Relaxed surfaces of Al2GaCoO6 (R3)

Miller indices refer to the conventional cell with roughly a = 4.8 Å, c = 13.1 Å. A slab's termination, or an adsorbate's site, needn't be the most stable one. Unless it was free, the lattice is the bulk crystal's, which may come from another functional.

A (0001) slab (6 Al, 3 Co, 3 Ga and 18 O atoms), relaxed in r2SCAN with the first 10 atoms held:
30
Lattice="4.82 0 0 -2.41 4.1742 0 0 0 26.5231" pbc="T T F"
Al 0 2.783 11.378
O 0.716 1.301 12.215
O -1.641 2.903 12.215
O 0.925 4.144 12.215
Co 2.41 1.391 13.129
Al 0 0 13.452
O 1.622 0.171 14.374
O 3.861 1.32 14.374
O 1.747 2.684 14.374
Ga 0 2.783 15.145
Al 0 0 7.661
O 3.129 0.042 7.829
O 0.882 1.443 7.829
O 3.219 2.689 7.829
Co 0 2.783 8.804
Al 2.41 1.391 8.914
O -0.803 1.538 9.993
O 1.48 2.71 9.993
O -0.677 4.101 9.993
Ga 0 0 10.798
Al 2.41 1.391 15.718
O 0.787 1.496 16.596
O -1.507 2.745 16.596
O 0.721 4.107 16.596
Co 0 0 17.605
Al 0 2.783 17.803
O -0.637 1.356 18.747
O 1.554 2.944 18.747
O -0.917 4.048 18.747
Ga 2.41 1.391 18.836

A (01-12) slab (6 Al, 3 Co, 3 Ga and 18 O atoms), relaxed in r2SCAN with the first 10 atoms held:
30
Lattice="4.82 0 0 0 5.1788 0 0 0 23.2357" pbc="T T F"
O 1.747 1.581 10.53
O 0.716 4.196 10.536
Ga 0 2.284 10.861
Co 2.41 5.015 10.952
O 3.861 0.848 11.681
O 3.335 3.48 11.659
Al 0 4.54 12.298
Al 2.41 2.043 12.357
O 1.622 0.23 12.65
O 0.769 2.813 12.705
O 4.107 3.752 7.045
O 3.118 1.21 7.074
Ga 2.514 4.583 7.427
Co 4.718 2.062 7.49
O 0.913 0.529 8.089
O 1.432 3.111 8.105
Al 2.372 1.622 8.75
Al 0.012 4.278 8.803
O 4.023 2.465 9.139
O 3.189 5.055 9.238
O 3.12 1.991 14.019
O 4.135 4.527 14.018
Ga 2.356 0.049 14.429
Co 4.807 2.791 14.517
O 0.905 1.255 15.307
O 1.412 3.795 15.323
Al 2.523 2.297 15.726
Al 4.652 4.957 15.766
O 3.174 0.655 16.186
O 3.981 3.267 16.17

A (10-14) slab (16 Al, 8 Co, 8 Ga and 48 O atoms), relaxed in r2SCAN with the first 36 atoms held:
80
Lattice="8.5606 0 0 3.133 7.9667 0 0 0 24.3727" pbc="T T F"
O 7.671 0.347 10.341
O 4.957 4.33 10.341
O 2.955 1.083 10.353
O 8.802 5.066 10.353
Co 3.972 2.706 10.567
Co 9.819 6.689 10.567
Ga 0.963 0.656 10.699
Ga 6.81 4.639 10.699
Al 9.377 3.472 11.086
Al 6.663 7.456 11.086
Al 6.398 1.443 11.172
Al 3.684 5.426 11.172
O 2.61 3.828 11.342
O 8.457 7.811 11.342
O 7.464 2.971 11.367
O 4.75 6.955 11.367
O 0.981 1.829 12.209
O 4.95 2.253 12.164
O 6.827 5.812 12.209
O 10.797 6.237 12.164
O 3.181 0.204 12.918
O 7.026 0.94 12.93
O 9.028 4.187 12.918
O 4.312 4.923 12.93
Co 8.043 2.563 13.144
Co 5.329 6.547 13.144
Ga 5.034 0.513 13.276
Ga 2.32 4.497 13.276
Al 1.908 1.3 13.749
Al 4.887 3.33 13.663
Al 7.755 5.283 13.749
Al 10.734 7.313 13.663
O 2.974 2.829 13.943
O 6.681 3.685 13.919
O 8.821 6.812 13.943
O 3.967 7.668 13.919
O 2.665 6.454 7.014
O 1.273 1.968 7.133
O 4.883 5.169 7.729
O 3.672 0.441 7.762
O 7.232 1.189 7.762
O 9.413 4.406 7.758
Ga 2.709 4.91 7.932
Co 8.525 2.773 7.98
Co 5.674 6.765 8.063
Ga 5.451 0.704 8.222
Al 11.174 7.6 8.311
Al 2.375 1.573 8.465
O 3.465 3.15 8.62
Al 5.281 3.739 8.66
O 7.087 3.975 8.683
Al 8.299 5.421 8.684
O 9.19 7.01 8.768
O 4.425 7.941 8.756
O 6.746 6.347 9.527
O 5.458 2.01 9.612
O 9.449 2.404 9.576
O 2.749 5.927 9.655
O 9.096 2.083 14.748
O 2.314 5.695 14.73
O 6.334 6.181 14.658
O 5.021 1.693 14.788
O 7.293 0.165 15.509
O 4.464 4.052 15.528
O 8.462 4.94 15.524
Co 9.413 6.53 15.66
Co 3.566 2.441 15.809
O 2.471 0.567 15.921
Ga 3.778 7.956 15.866
Al 8.909 3.316 16.011
Al 3.11 5.02 16.193
Al 6.015 1.261 16.291
Al 6.575 6.916 16.253
O 2.1 3.576 16.568
O 8.227 7.593 16.557
O 7.347 2.654 16.706
Ga 5.955 3.935 16.864
O 3.458 6.522 16.951
O 4.862 2.339 17.231
O 6.21 5.612 17.363

A (11-20) slab (10 Al, 5 Co, 5 Ga and 30 O atoms), relaxed in r2SCAN with the first 16 atoms held:
50
Lattice="5.1788 0 0 0.6928 7.0407 0 0 0 25.5439" pbc="T T F"
O 3.503 0.689 11.095
O 2.121 2.858 11.148
O 0.544 5.332 11.304
O 3.091 5.354 11.83
O 4.716 2.802 12.001
O 0.888 0.683 12.126
Co 4.322 1.104 12.789
Al 1.35 2.51 12.789
Ga 4.527 4.534 12.789
Al 1.604 5.971 12.789
O 1.26 4.209 13.505
O 5.056 6.378 13.558
O 2.787 1.812 13.714
O 5.334 1.834 14.24
O 2.473 6.323 14.411
O 3.824 4.203 14.536
O 3.025 5.407 6.975
O 4.803 2.836 7.23
O 0.865 0.722 7.372
Ga 4.257 4.49 7.865
Co 4.387 1.133 8.026
Al 1.755 6.046 7.998
Al 1.229 2.473 8.073
O 1.3 4.224 8.62
O 5.114 6.348 8.643
O 2.766 1.848 8.877
O 5.305 1.811 9.483
O 2.522 6.333 9.634
O 3.832 4.212 9.723
Al 4.332 6.018 10.325
Ga 1.628 1.003 10.412
Al 3.823 2.473 10.394
Co 2.091 4.63 10.369
Ga 1.557 1.007 15.242
Al 3.852 2.456 15.214
Co 2.072 4.616 15.179
Al 4.261 6.026 15.168
O 3.516 0.686 15.895
O 2.106 2.849 15.92
O 5.698 5.321 16.027
O 3.046 5.335 16.697
O 4.669 2.786 16.912
O 0.866 0.673 17.017
Al 1.46 5.92 17.508
Co 4.151 1.044 17.609
Al 1.473 2.55 17.597
Ga 4.564 4.565 17.613
O 1.169 4.199 18.278
O 5.006 6.339 18.3
O 2.772 1.767 18.481
